Relaxed structures from a DFT study of interstitial C at the coincidence interface of C54 TiSi2(001) with two sheets of graphene

They can include metastable forms and reference structures, such as a clean host or a free molecule. Learned potentials proposed many of the starting structures, and made any amorphous part.

A periodic cell (C49Si42Ti21), relaxed in r2SCAN+rVV10 with the first 33 atoms held:
112
Lattice="7.103 4.1253 0 -7.1453 4.1253 0 0.7723 -0.3913 22.6461" pbc="T T T"
C 6.3 3.184 16.144
C 0.373 1.12 16.191
C 2.747 1.121 16.25
C -0.817 1.809 16.179
C 1.558 1.809 16.234
C 3.932 1.809 16.219
C -0.826 3.184 16.191
C 1.55 3.184 16.238
C 3.924 3.184 16.204
C -2.015 3.872 16.206
C 0.36 3.873 16.208
C 2.735 3.872 16.236
C 5.109 3.873 16.162
C 7.485 3.872 16.178
C -2.023 5.246 16.186
C 0.351 5.247 16.192
C 5.1 5.247 16.18
C -0.837 5.934 16.155
C 1.536 5.935 16.239
C 3.912 5.934 16.238
C 1.527 7.309 16.238
C -3.199 3.184 16.254
C -4.39 3.873 16.267
C 2.726 5.246 16.253
Ti 2.7 6.632 19.547
Si 2.602 1.173 19.602
Ti 0.351 2.51 19.553
Ti 5.094 2.506 19.554
Si -1.908 3.836 19.601
Si 2.838 3.839 19.601
Si 7.571 3.85 19.591
Si 0.211 5.307 19.597
Si 4.976 5.291 19.595
Ti 0.78 0.829 1.177
Si -1.562 2.209 1.185
Si 3.188 2.205 1.177
Si -4.018 3.57 1.175
Si 0.728 3.575 1.179
Si 5.484 3.566 1.191
Ti -1.614 4.952 1.182
Ti 3.14 4.951 1.18
Si 0.788 6.338 1.182
Si -0.437 1.492 3.309
Ti -2.791 2.881 3.296
Ti 1.958 2.89 3.287
Si -5.139 4.285 3.285
Si -0.395 4.278 3.307
Si 4.358 4.271 3.309
Si -2.836 5.621 3.304
Si 1.911 5.612 3.287
Ti -0.435 7.01 3.319
Si 1.935 1.497 5.39
Ti -0.42 2.883 5.427
Ti 4.354 2.884 5.442
Si -2.731 4.283 5.404
Si 2.013 4.291 5.416
Si -0.427 5.602 5.448
Si 4.291 5.593 5.445
Ti 1.965 7.012 5.384
Si 6.714 4.292 5.457
Si 0.757 2.162 7.531
Si -3.865 2.395 7.495
Si 3.051 3.431 7.516
Ti -3.951 4.989 7.51
Si 0.826 7.68 7.485
Si -1.612 3.544 7.614
Ti 0.808 4.911 7.596
Si -1.561 6.37 7.611
Ti 5.467 4.89 7.691
C 5.935 3.233 9.348
Si 2.878 5.031 9.316
Ti 0.603 0.762 9.633
Si 0.571 3.337 9.629
Si 0.546 6.49 9.583
Si -4.086 3.788 9.749
Ti -1.662 5.05 9.701
Si 3.019 2.093 9.77
Si -1.661 2.34 9.792
Ti 4.733 4.038 10.709
C 4.877 2.544 12.753
C 6.07 3.232 12.759
C -1.067 4.606 12.831
C 6.058 4.61 12.766
C -2.262 5.289 12.818
C 0.146 1.175 12.856
C 0.131 2.546 12.927
C -2.248 2.553 12.949
C -1.061 3.234 12.903
C 3.682 3.236 12.873
C 3.674 4.612 12.941
C 0.12 5.298 12.89
C 4.862 5.302 12.869
C 0.117 6.67 12.869
C 1.329 0.484 12.973
C 2.514 1.174 13.02
C 2.499 2.544 12.983
C 1.313 3.234 12.994
C -3.439 4.61 12.995
C 1.303 4.611 13.003
C 2.484 5.302 13.049
C 1.292 7.358 13.008
C -3.433 3.238 13.051
C 2.481 6.673 13.086
Si 1.553 1.836 21.707
Si -0.858 3.166 21.709
Si 3.89 3.167 21.707
Ti -3.226 4.562 21.658
Ti 1.524 4.566 21.66
Ti 6.273 4.561 21.671
Si -0.842 5.959 21.709
Si 3.909 5.956 21.701
Si 1.491 7.295 21.7

A periodic cell (C49Si42Ti21), relaxed in r2SCAN+rVV10 with the first 33 atoms held:
112
Lattice="7.103 4.1253 0 -7.1453 4.1253 0 0.7723 -0.3913 22.6461" pbc="T T T"
C 6.3 3.184 16.144
C 0.373 1.12 16.191
C 2.747 1.121 16.25
C -0.817 1.809 16.179
C 1.558 1.809 16.234
C 3.932 1.809 16.219
C -0.826 3.184 16.191
C 1.55 3.184 16.238
C 3.924 3.184 16.204
C -2.015 3.872 16.206
C 0.36 3.873 16.208
C 2.735 3.872 16.236
C 5.109 3.873 16.162
C 7.485 3.872 16.178
C -2.023 5.246 16.186
C 0.351 5.247 16.192
C 5.1 5.247 16.18
C -0.837 5.934 16.155
C 1.536 5.935 16.239
C 3.912 5.934 16.238
C 1.527 7.309 16.238
C -3.199 3.184 16.254
C -4.39 3.873 16.267
C 2.726 5.246 16.253
Ti 2.7 6.632 19.547
Si 2.602 1.173 19.602
Ti 0.351 2.51 19.553
Ti 5.094 2.506 19.554
Si -1.908 3.836 19.601
Si 2.838 3.839 19.601
Si 7.571 3.85 19.591
Si 0.211 5.307 19.597
Si 4.976 5.291 19.595
Ti 0.794 0.825 1.177
Si -1.551 2.207 1.182
Si 3.196 2.21 1.18
Si -4.007 3.569 1.179
Si 0.741 3.572 1.182
Si 5.493 3.569 1.186
Ti -1.603 4.952 1.177
Ti 3.146 4.954 1.181
Si 0.8 6.337 1.18
Si -0.423 1.492 3.295
Ti -2.776 2.881 3.292
Ti 1.973 2.893 3.297
Si -5.126 4.273 3.3
Si -0.38 4.285 3.301
Si 4.37 4.283 3.299
Si -2.824 5.612 3.293
Si 1.921 5.624 3.301
Ti -0.426 7.007 3.307
Si 1.961 1.493 5.403
Ti -0.399 2.879 5.403
Ti 4.379 2.882 5.397
Si -2.721 4.274 5.404
Si 1.995 4.303 5.43
Si 6.734 4.276 5.429
Si 4.304 5.61 5.441
Ti 1.966 7.01 5.436
Si -0.417 5.614 5.459
Si 0.803 2.231 7.514
Si 3.108 3.388 7.459
Si -1.579 3.513 7.542
Si -6.285 3.698 7.508
Ti -3.944 4.941 7.542
Si -1.631 6.279 7.529
Si -3.871 2.364 7.571
Ti 5.508 4.896 7.586
Ti 0.816 4.983 7.637
Si 3.091 4.862 9.275
Si -0.212 6.916 9.416
Si -1.413 2.211 9.641
Si 0.747 3.436 9.599
Ti 0.838 0.934 9.708
Si 3.202 2.179 9.718
Ti -1.657 4.896 9.692
Si -4.151 3.727 9.847
C -2.551 3.246 10.673
Ti 5 3.918 10.671
C -2.336 2.879 12.185
C -2.279 1.425 12.425
C -1.08 0.75 12.64
C -1.091 3.498 12.651
C 3.651 4.875 12.703
C 0.124 1.429 12.752
C 0.082 2.809 12.81
C 4.851 2.798 12.832
C 3.653 3.498 12.845
C 6.041 3.501 12.838
C -1.091 4.854 12.824
C -2.289 5.549 12.847
C -3.46 3.494 12.893
C 2.463 5.559 12.899
C 1.292 0.746 13.017
C -4.631 2.805 13.026
C 2.467 2.804 13.019
C 1.273 3.49 12.978
C -3.468 4.853 13.012
C 1.283 4.869 12.983
C 0.088 5.554 12.993
C 0.086 6.93 13.017
C 2.486 1.432 13.1
C -5.834 3.49 13.1
Si 1.556 1.836 21.708
Si -0.855 3.166 21.707
Si 3.892 3.168 21.708
Ti -3.224 4.563 21.66
Ti 1.526 4.566 21.659
Ti 6.276 4.562 21.669
Si -0.84 5.961 21.707
Si 3.911 5.956 21.7
Si 1.494 7.296 21.7

A periodic cell (C49Si42Ti21), relaxed in r2SCAN+rVV10 with the first 33 atoms held:
112
Lattice="7.103 4.1253 0 -7.1453 4.1253 0 0.7723 -0.3913 22.6461" pbc="T T T"
C 6.3 3.184 16.144
C 0.373 1.12 16.191
C 2.747 1.121 16.25
C -0.817 1.809 16.179
C 1.558 1.809 16.234
C 3.932 1.809 16.219
C -0.826 3.184 16.191
C 1.55 3.184 16.238
C 3.924 3.184 16.204
C -2.015 3.872 16.206
C 0.36 3.873 16.208
C 2.735 3.872 16.236
C 5.109 3.873 16.162
C 7.485 3.872 16.178
C -2.023 5.246 16.186
C 0.351 5.247 16.192
C 5.1 5.247 16.18
C -0.837 5.934 16.155
C 1.536 5.935 16.239
C 3.912 5.934 16.238
C 1.527 7.309 16.238
C -3.199 3.184 16.254
C -4.39 3.873 16.267
C 2.726 5.246 16.253
Ti 2.7 6.632 19.547
Si 2.602 1.173 19.602
Ti 0.351 2.51 19.553
Ti 5.094 2.506 19.554
Si -1.908 3.836 19.601
Si 2.838 3.839 19.601
Si 7.571 3.85 19.591
Si 0.211 5.307 19.597
Si 4.976 5.291 19.595
Ti 0.758 0.832 1.164
Si -1.581 2.209 1.17
Si 3.167 2.212 1.164
Si -4.043 3.574 1.157
Si 0.705 3.58 1.17
Si 5.465 3.567 1.174
Ti -1.637 4.954 1.17
Ti 3.116 4.956 1.163
Si 0.764 6.345 1.17
Si -0.459 1.496 3.291
Ti -2.815 2.89 3.268
Ti 1.933 2.894 3.272
Si -5.163 4.292 3.268
Si -0.421 4.285 3.296
Si 4.325 4.279 3.276
Si -2.865 5.615 3.283
Si 1.893 5.617 3.271
Ti -0.462 7.013 3.309
Si 1.887 1.496 5.38
Ti -0.451 2.881 5.408
Ti 4.312 2.884 5.38
Si -2.759 4.277 5.399
Si 1.946 4.288 5.394
Si 4.257 5.61 5.381
Ti 1.885 7.033 5.354
Si 6.659 4.289 5.45
Si -0.473 5.611 5.462
Si -3.92 2.419 7.39
Si 0.763 2.247 7.546
Si 3.018 3.374 7.467
Si -6.316 3.689 7.484
Ti -3.998 4.954 7.536
Si -1.714 6.264 7.532
Si -1.651 3.46 7.595
Ti 5.347 4.901 7.634
Ti 0.808 4.973 7.624
C 2.98 4.991 8.336
Si -0.268 6.903 9.352
Ti 0.812 0.902 9.736
Si 0.631 3.404 9.691
Ti -1.619 4.856 9.706
Si -1.435 2.203 9.83
Si -4.057 3.744 9.826
Si 3.272 2.043 9.862
Si 3.35 5.397 10.072
Ti 5.223 3.891 10.906
C 6.534 4.43 12.838
C -1.787 5.105 12.82
C -1.793 6.489 12.809
C -0.599 7.176 12.823
C 0.626 0.996 12.888
C 0.609 2.368 12.95
C -0.586 3.055 12.933
C -0.59 4.425 12.852
C 0.599 5.117 12.944
C 0.595 6.487 12.925
C -1.771 2.375 13.004
C 2.973 2.362 13.044
C 4.161 3.056 12.964
C -5.34 4.429 13.015
C -2.966 4.425 12.999
C 5.34 5.12 12.973
C -2.957 3.057 13.105
C 1.79 3.054 13.058
C 1.78 4.431 13.106
C 4.155 4.429 13.085
C -4.157 5.119 13.057
C 1.768 7.176 13.072
C 2.96 5.12 13.204
C 2.956 6.492 13.19
Ti -3.229 4.565 21.65
Si 1.547 1.838 21.701
Si -0.861 3.168 21.702
Si 3.887 3.169 21.7
Ti 1.52 4.568 21.652
Ti 6.269 4.563 21.661
Si -0.847 5.961 21.704
Si 3.904 5.958 21.693
Si 1.488 7.297 21.694

A slab (C49Si42Ti21), relaxed in r2SCAN+rVV10 with the first 33 atoms held:
112
Lattice="7.103 4.1253 0 -7.1453 4.1253 0 0 0 32.85" pbc="T T F"
C 0.373 1.12 9.804
C -0.817 1.809 9.791
C 1.558 1.809 9.846
C -0.826 3.184 9.804
C 1.55 3.184 9.85
C 3.924 3.184 9.816
C -2.015 3.872 9.819
C 0.36 3.873 9.82
C 2.735 3.872 9.849
C 5.109 3.873 9.774
C -2.023 5.246 9.799
C 0.351 5.247 9.805
C 5.1 5.247 9.793
C -3.213 5.934 9.832
C -0.837 5.934 9.768
C -0.845 7.309 9.757
C 0.34 7.997 9.791
C -3.199 3.184 9.867
C -4.39 3.873 9.879
C -4.398 5.246 9.863
C 2.726 5.246 9.866
C 1.536 5.935 9.852
C 3.912 5.934 9.851
C 1.527 7.309 9.851
Ti 0.351 2.51 13.166
Si -1.908 3.836 13.214
Si 2.838 3.839 13.213
Si -4.543 5.298 13.215
Si 0.211 5.307 13.21
Si 4.976 5.291 13.208
Ti -2.051 6.631 13.166
Ti 2.7 6.632 13.16
Si 0.426 7.975 13.204
C 0.338 1.163 6.487
C -2.045 2.537 6.493
C 0.33 2.537 6.491
C 2.704 2.537 6.504
C -3.235 3.225 6.508
C -0.86 3.226 6.486
C 1.514 3.225 6.501
C 3.889 3.225 6.492
C -5.618 4.6 6.501
C -3.243 4.6 6.504
C -0.868 4.6 6.482
C 1.506 4.6 6.5
C 3.881 4.6 6.495
C 6.256 4.6 6.475
C -4.433 5.288 6.508
C -2.058 5.288 6.486
C 0.317 5.288 6.485
C 2.691 5.288 6.507
C 5.066 5.288 6.485
C -2.066 6.662 6.478
C 0.308 6.662 6.481
C 2.683 6.662 6.511
C -0.881 7.351 6.471
C 1.493 7.351 6.5
Si 1.553 1.843 15.323
Si -0.861 3.17 15.323
Si 3.891 3.172 15.323
Ti -3.226 4.568 15.274
Ti 1.523 4.569 15.278
Ti 6.273 4.568 15.286
Si -0.842 5.965 15.324
Si 3.909 5.964 15.316
Si 1.491 7.299 15.315
Si -0.801 1.822 17.448
Si -3.259 3.185 17.439
Ti -5.6 4.57 17.439
Ti -0.852 4.566 17.448
Ti 3.899 4.569 17.443
Si -3.198 5.948 17.447
Si 1.555 5.953 17.447
Si 1.494 3.189 17.451
Si -0.899 7.31 17.453
Si 0.323 1.111 19.567
Ti -2.032 2.511 19.554
Ti 2.725 2.509 19.569
Si -4.379 3.904 19.558
Si 0.372 3.897 19.581
Si 5.126 3.899 19.568
Si -2.076 5.239 19.574
Si 2.67 5.232 19.563
Ti 0.327 6.624 19.572
Ti 0.344 2.496 21.699
Si -2.001 3.9 21.7
Si 2.755 3.92 21.736
Si -4.439 5.224 21.695
Si 0.293 5.232 21.73
Si 5.017 5.228 21.687
Ti -2.055 6.633 21.693
Ti 2.696 6.63 21.663
Si 0.361 8.013 21.686
Si -3.214 1.902 23.823
Si 1.643 1.896 23.819
Si -0.876 3.125 23.835
Ti 6.296 4.584 23.782
Si 1.544 7.327 23.808
Si 3.896 3.231 23.947
Ti -3.178 4.637 23.87
Ti 1.504 4.583 23.888
Si -0.843 6.01 23.891
Ti -0.94 4.438 25.932
Ti -5.665 4.565 25.916
Si 3.335 4.809 25.948
Si 0.759 6.315 25.933
Si 1.202 2.869 26.003
Ti 5.519 3.276 26.024
Si -0.926 1.767 26.054
Si -3.366 3.218 26.06
C 1.47 4.634 26.253
Si -3.367 5.584 26.397

A slab (C49Si42Ti21), relaxed in r2SCAN+rVV10 with the first 33 atoms held:
112
Lattice="7.103 4.1253 0 -7.1453 4.1253 0 0 0 32.85" pbc="T T F"
C 0.373 1.12 9.804
C -0.817 1.809 9.791
C 1.558 1.809 9.846
C -0.826 3.184 9.804
C 1.55 3.184 9.85
C 3.924 3.184 9.816
C -2.015 3.872 9.819
C 0.36 3.873 9.82
C 2.735 3.872 9.849
C 5.109 3.873 9.774
C -2.023 5.246 9.799
C 0.351 5.247 9.805
C 5.1 5.247 9.793
C -3.213 5.934 9.832
C -0.837 5.934 9.768
C -0.845 7.309 9.757
C 0.34 7.997 9.791
C -3.199 3.184 9.867
C -4.39 3.873 9.879
C -4.398 5.246 9.863
C 2.726 5.246 9.866
C 1.536 5.935 9.852
C 3.912 5.934 9.851
C 1.527 7.309 9.851
Ti 0.351 2.51 13.166
Si -1.908 3.836 13.214
Si 2.838 3.839 13.213
Si -4.543 5.298 13.215
Si 0.211 5.307 13.21
Si 4.976 5.291 13.208
Ti -2.051 6.631 13.166
Ti 2.7 6.632 13.16
Si 0.426 7.975 13.204
C 0.28 1.079 6.484
C -2.103 2.453 6.492
C 0.272 2.453 6.488
C 2.646 2.453 6.504
C -3.293 3.142 6.507
C -0.918 3.142 6.485
C 1.457 3.142 6.499
C 3.832 3.142 6.494
C -5.676 4.516 6.498
C -3.301 4.516 6.505
C -0.926 4.516 6.481
C 1.448 4.515 6.498
C 3.823 4.515 6.495
C 6.198 4.516 6.472
C -4.491 5.204 6.508
C -2.116 5.204 6.487
C 0.259 5.204 6.483
C 2.634 5.204 6.505
C 5.008 5.204 6.484
C -2.124 6.578 6.48
C 0.251 6.578 6.479
C 2.625 6.578 6.509
C -0.939 7.267 6.47
C 1.436 7.267 6.497
Si 1.556 1.843 15.325
Si -0.86 3.169 15.324
Si 3.889 3.171 15.322
Ti -3.225 4.569 15.273
Ti 1.523 4.569 15.281
Ti 6.274 4.568 15.288
Si -0.844 5.963 15.322
Si 3.909 5.964 15.313
Si 1.492 7.3 15.315
Si -3.26 3.184 17.438
Ti -5.601 4.57 17.442
Ti -0.849 4.566 17.445
Ti 3.897 4.57 17.434
Si -3.195 5.952 17.446
Si -0.8 1.824 17.45
Si 1.493 3.187 17.457
Si 1.55 5.956 17.451
Si -0.89 7.307 17.45
Si 5.118 3.891 19.541
Si 0.332 1.12 19.576
Ti -2.027 2.517 19.556
Ti 2.727 2.502 19.576
Si -4.374 3.904 19.561
Si 0.372 3.907 19.587
Si -2.083 5.221 19.565
Si 2.679 5.235 19.561
Ti 0.324 6.623 19.586
Si 5.066 5.218 21.628
Ti 0.348 2.514 21.712
Si -6.756 3.909 21.698
Si -1.99 3.912 21.721
Si 2.759 3.911 21.704
Si -4.43 5.218 21.718
Ti -2.019 6.623 21.665
Ti 2.674 6.63 21.674
Si 0.279 5.232 21.768
Si -3.079 1.959 23.671
Si 1.567 1.85 23.825
Si 3.922 3.03 23.76
Ti 6.237 4.611 23.807
Si -0.83 3.165 23.906
Ti -3.229 4.54 23.945
Ti 1.587 4.572 23.904
Si 1.465 7.311 23.857
Si -0.875 6.03 23.952
Si 3.946 4.618 25.529
Si 1.486 3.076 25.934
Si -3.699 2.723 25.983
Ti -1.037 4.483 26.015
Ti -5.404 4.637 25.957
Si 1.037 6.191 26.014
Si -0.575 1.827 26.201
Si -3.224 6.196 26.215
Ti -1.079 7.546 26.204
C -3.172 4.399 26.262

A slab (C49Si42Ti21), relaxed in r2SCAN+rVV10 with the first 33 atoms held:
112
Lattice="7.103 4.1253 0 -7.1453 4.1253 0 0 0 32.85" pbc="T T F"
C 0.373 1.12 9.804
C -0.817 1.809 9.791
C 1.558 1.809 9.846
C -0.826 3.184 9.804
C 1.55 3.184 9.85
C 3.924 3.184 9.816
C -2.015 3.872 9.819
C 0.36 3.873 9.82
C 2.735 3.872 9.849
C 5.109 3.873 9.774
C -2.023 5.246 9.799
C 0.351 5.247 9.805
C 5.1 5.247 9.793
C -3.213 5.934 9.832
C -0.837 5.934 9.768
C -0.845 7.309 9.757
C 0.34 7.997 9.791
C -3.199 3.184 9.867
C -4.39 3.873 9.879
C -4.398 5.246 9.863
C 2.726 5.246 9.866
C 1.536 5.935 9.852
C 3.912 5.934 9.851
C 1.527 7.309 9.851
Ti 0.351 2.51 13.166
Si -1.908 3.836 13.214
Si 2.838 3.839 13.213
Si -4.543 5.298 13.215
Si 0.211 5.307 13.21
Si 4.976 5.291 13.208
Ti -2.051 6.631 13.166
Ti 2.7 6.632 13.16
Si 0.426 7.975 13.204
C 0.265 1.104 6.484
C -2.118 2.478 6.491
C 0.256 2.478 6.489
C 2.631 2.478 6.503
C -3.308 3.167 6.506
C -0.933 3.167 6.484
C 1.442 3.167 6.499
C 3.816 3.167 6.492
C -5.691 4.541 6.498
C -3.316 4.541 6.503
C -0.942 4.541 6.481
C 1.433 4.541 6.498
C 3.808 4.541 6.494
C 6.183 4.541 6.473
C -4.506 5.229 6.506
C -2.131 5.23 6.485
C 0.244 5.23 6.484
C 2.618 5.229 6.505
C 4.993 5.23 6.483
C -2.139 6.604 6.478
C 0.235 6.604 6.479
C 2.61 6.604 6.509
C -0.954 7.292 6.47
C 1.42 7.292 6.498
Si 1.555 1.845 15.323
Si -0.857 3.174 15.323
Si 3.891 3.174 15.323
Ti -3.225 4.571 15.274
Ti 1.525 4.574 15.277
Ti 6.275 4.569 15.285
Si -0.84 5.967 15.324
Si 3.91 5.966 15.315
Si 1.491 7.301 15.316
Si -0.799 1.825 17.446
Si -3.257 3.189 17.436
Ti -5.601 4.574 17.44
Ti -0.849 4.568 17.447
Ti 3.9 4.57 17.441
Si -3.195 5.95 17.446
Si 1.556 5.957 17.448
Si 1.492 3.193 17.453
Si -0.895 7.312 17.45
Si 0.331 1.131 19.57
Ti -2.028 2.515 19.55
Ti 2.73 2.518 19.564
Si -4.377 3.907 19.552
Si 0.377 3.907 19.59
Si 5.126 3.898 19.557
Si -2.07 5.24 19.571
Si 2.675 5.234 19.565
Ti 0.33 6.628 19.574
Ti 0.351 2.504 21.725
Si -6.763 3.914 21.681
Si -1.973 3.912 21.688
Si 2.772 3.919 21.724
Si -4.437 5.235 21.677
Si 0.294 5.238 21.749
Si 5.038 5.227 21.663
Ti -2.034 6.632 21.692
Ti 2.691 6.644 21.662
Si -3.067 2.057 23.701
Si 1.615 1.792 23.845
Ti -3.2 4.604 23.828
Ti 6.25 4.609 23.808
Si 1.479 7.309 23.802
Si 3.908 3.045 23.886
Si -0.829 3.176 23.927
Ti 1.56 4.521 23.894
Si -0.83 6.065 23.915
Si 3.762 4.752 25.567
Si 1.667 6.022 25.896
Si 1.258 2.884 25.967
Si -0.889 1.754 26.131
Si -3.201 3.303 26.055
Ti -5.739 4.403 26.053
Ti -0.696 4.667 26.061
Si -3.332 5.665 26.299
Ti -1.435 7.416 26.261
C 0.214 6.547 26.797

A slab (C49Si42Ti21), relaxed in r2SCAN+rVV10 with the first 33 atoms held:
112
Lattice="7.103 4.1253 0 -7.1453 4.1253 0 0 0 32.85" pbc="T T F"
C 0.373 1.12 9.804
C -0.817 1.809 9.791
C 1.558 1.809 9.846
C -0.826 3.184 9.804
C 1.55 3.184 9.85
C 3.924 3.184 9.816
C -2.015 3.872 9.819
C 0.36 3.873 9.82
C 2.735 3.872 9.849
C 5.109 3.873 9.774
C -2.023 5.246 9.799
C 0.351 5.247 9.805
C 5.1 5.247 9.793
C -3.213 5.934 9.832
C -0.837 5.934 9.768
C -0.845 7.309 9.757
C 0.34 7.997 9.791
C -3.199 3.184 9.867
C -4.39 3.873 9.879
C -4.398 5.246 9.863
C 2.726 5.246 9.866
C 1.536 5.935 9.852
C 3.912 5.934 9.851
C 1.527 7.309 9.851
Ti 0.351 2.51 13.166
Si -1.908 3.836 13.214
Si 2.838 3.839 13.213
Si -4.543 5.298 13.215
Si 0.211 5.307 13.21
Si 4.976 5.291 13.208
Ti -2.051 6.631 13.166
Ti 2.7 6.632 13.16
Si 0.426 7.975 13.204
C -3.351 4.452 5.53
C -3.339 3.146 6.345
C -2.219 5.108 6.332
C 0.249 1.003 6.401
C -2.137 2.395 6.361
C 0.235 2.385 6.402
C 2.611 2.397 6.387
C -0.945 3.068 6.37
C 1.43 3.073 6.414
C 3.786 3.1 6.388
C -5.722 4.44 6.387
C -0.97 4.439 6.362
C 1.403 4.453 6.431
C 3.778 4.463 6.408
C 6.152 4.453 6.404
C -4.478 5.107 6.355
C 0.199 5.128 6.407
C 2.584 5.16 6.419
C 4.967 5.16 6.392
C -2.181 6.523 6.365
C 0.195 6.51 6.41
C 2.568 6.521 6.391
C -1.003 7.198 6.394
C 1.372 7.193 6.402
C -3.339 4.453 7.111
Si 1.554 1.844 15.322
Si -0.859 3.172 15.323
Si 3.89 3.173 15.323
Ti -3.226 4.57 15.272
Ti 1.523 4.571 15.278
Ti 6.273 4.568 15.285
Si -0.842 5.966 15.324
Si 3.908 5.964 15.315
Si 1.49 7.3 15.315
Si -0.8 1.823 17.447
Si -3.259 3.186 17.435
Ti -5.603 4.572 17.44
Ti -0.852 4.567 17.447
Ti 3.897 4.57 17.441
Si -3.198 5.951 17.446
Si 1.552 5.957 17.449
Si 1.491 3.19 17.454
Si -0.899 7.309 17.453
Si 0.326 1.12 19.567
Ti -2.031 2.513 19.552
Ti 2.724 2.512 19.569
Si -4.379 3.904 19.551
Si 0.369 3.903 19.585
Si 5.122 3.901 19.561
Si -2.077 5.236 19.568
Si 2.671 5.228 19.561
Ti 0.324 6.626 19.582
Ti 0.342 2.5 21.706
Si -1.992 3.907 21.693
Si 2.761 3.919 21.734
Si -4.439 5.219 21.682
Si 0.294 5.236 21.748
Si 5.025 5.23 21.672
Ti -2.044 6.633 21.682
Ti 2.683 6.631 21.654
Si 0.335 8.025 21.697
Si -3.153 1.994 23.733
Si 1.635 1.878 23.812
Si -5.533 3.26 23.782
Ti 6.256 4.593 23.821
Si -0.862 3.129 23.859
Si 3.93 3.098 23.885
Ti -3.195 4.611 23.867
Ti 1.529 4.581 23.916
Si -0.887 5.995 23.897
Si 3.593 4.749 25.64
Si 0.798 6.303 25.768
Si 1.257 2.997 25.9
Ti -0.969 4.432 25.971
Ti -5.657 4.606 25.965
Si -0.898 1.765 26.125
Si -3.379 3.247 26.077
Ti 5.642 3.289 26.134
Si -3.335 5.637 26.359

A slab (C49Si42Ti21), relaxed in r2SCAN+rVV10 with the first 33 atoms held:
112
Lattice="7.103 4.1253 0 -7.1453 4.1253 0 0 0 32.85" pbc="T T F"
C 0.373 1.12 9.804
C -0.817 1.809 9.791
C 1.558 1.809 9.846
C -0.826 3.184 9.804
C 1.55 3.184 9.85
C 3.924 3.184 9.816
C -2.015 3.872 9.819
C 0.36 3.873 9.82
C 2.735 3.872 9.849
C 5.109 3.873 9.774
C -2.023 5.246 9.799
C 0.351 5.247 9.805
C 5.1 5.247 9.793
C -3.213 5.934 9.832
C -0.837 5.934 9.768
C -0.845 7.309 9.757
C 0.34 7.997 9.791
C -3.199 3.184 9.867
C -4.39 3.873 9.879
C -4.398 5.246 9.863
C 2.726 5.246 9.866
C 1.536 5.935 9.852
C 3.912 5.934 9.851
C 1.527 7.309 9.851
Ti 0.351 2.51 13.166
Si -1.908 3.836 13.214
Si 2.838 3.839 13.213
Si -4.543 5.298 13.215
Si 0.211 5.307 13.21
Si 4.976 5.291 13.208
Ti -2.051 6.631 13.166
Ti 2.7 6.632 13.16
Si 0.426 7.975 13.204
C -0.828 4.561 5.513
C -0.822 3.257 6.336
C -1.961 5.219 6.331
C 0.298 5.219 6.331
C 0.38 1.146 6.399
C -2.018 2.507 6.373
C 0.379 2.507 6.372
C 2.752 2.496 6.41
C -3.214 3.179 6.396
C 1.571 3.179 6.388
C 3.946 3.184 6.398
C -5.58 4.564 6.423
C -3.205 4.551 6.378
C 1.546 4.551 6.374
C 3.92 4.564 6.416
C 6.294 4.575 6.39
C -4.38 5.24 6.412
C 2.716 5.24 6.411
C 5.101 5.272 6.396
C -2.018 6.634 6.357
C 0.336 6.634 6.362
C 2.712 6.621 6.419
C -0.843 7.337 6.364
C 1.514 7.309 6.41
C -0.828 4.566 7.093
Si 1.554 1.843 15.323
Si -0.859 3.172 15.323
Si 3.89 3.173 15.323
Ti -3.225 4.569 15.273
Ti 1.524 4.571 15.278
Ti 6.274 4.567 15.286
Si -0.841 5.965 15.324
Si 3.909 5.963 15.315
Si 1.49 7.3 15.316
Si -0.798 1.822 17.447
Si -3.257 3.185 17.436
Ti -5.601 4.571 17.44
Ti -0.85 4.567 17.448
Ti 3.9 4.569 17.441
Si -3.196 5.95 17.446
Si 1.554 5.956 17.449
Si 1.493 3.189 17.454
Si -0.897 7.309 17.453
Si 0.328 1.118 19.568
Ti -2.029 2.511 19.553
Ti 2.726 2.51 19.57
Si -4.377 3.902 19.551
Si 0.371 3.901 19.586
Si 5.124 3.9 19.561
Si -2.075 5.235 19.569
Si 2.674 5.227 19.561
Ti 0.326 6.624 19.582
Ti 0.345 2.498 21.706
Si -1.989 3.906 21.694
Si 2.764 3.917 21.734
Si -4.436 5.218 21.682
Si 0.297 5.234 21.748
Si 5.029 5.229 21.673
Ti -2.04 6.631 21.683
Ti 2.686 6.629 21.655
Si 0.339 8.023 21.698
Si -3.149 1.992 23.733
Si 1.638 1.875 23.813
Si -5.53 3.258 23.783
Ti 6.259 4.591 23.822
Si -0.858 3.127 23.86
Si 3.934 3.096 23.885
Ti -3.191 4.609 23.867
Ti 1.533 4.579 23.917
Si -0.883 5.993 23.898
Si 3.599 4.746 25.64
Si 0.805 6.3 25.77
Si 1.263 2.995 25.901
Ti -0.963 4.43 25.972
Ti -5.651 4.604 25.966
Si -0.893 1.763 26.127
Si -3.374 3.244 26.078
Ti 5.649 3.287 26.135
Si -3.33 5.635 26.358
